Relaxed structures: BaSrAsCl

In BaSrAsCl, every As atom was replaced by P, Sb or Bi. Each began in the structure of BaSrAsCl, and the atoms and the lattice relaxed within its symmetry.

BaSrAsCl (P4/mmm), relaxed in PBEsol:
{"group": "P4/mmm", "cell": {"a": 4.462, "c": 6.34}, "sites": [["As", "1b", 0, 0, 0.5], ["Ba", "1a", 0, 0, 0], ["Cl", "1c", 0.5, 0.5, 0], ["Sr", "1d", 0.5, 0.5, 0.5]]}

BaSrSbCl (P4/mmm), held on the lattice of BaSrAsCl, relaxed in PBEsol:
{"group": "P4/mmm", "cell": {"a": 4.46, "c": 6.338}, "sites": [["Ba", "1a", 0, 0, 0], ["Cl", "1c", 0.5, 0.5, 0], ["Sb", "1b", 0, 0, 0.5], ["Sr", "1d", 0.5, 0.5, 0.5]]}
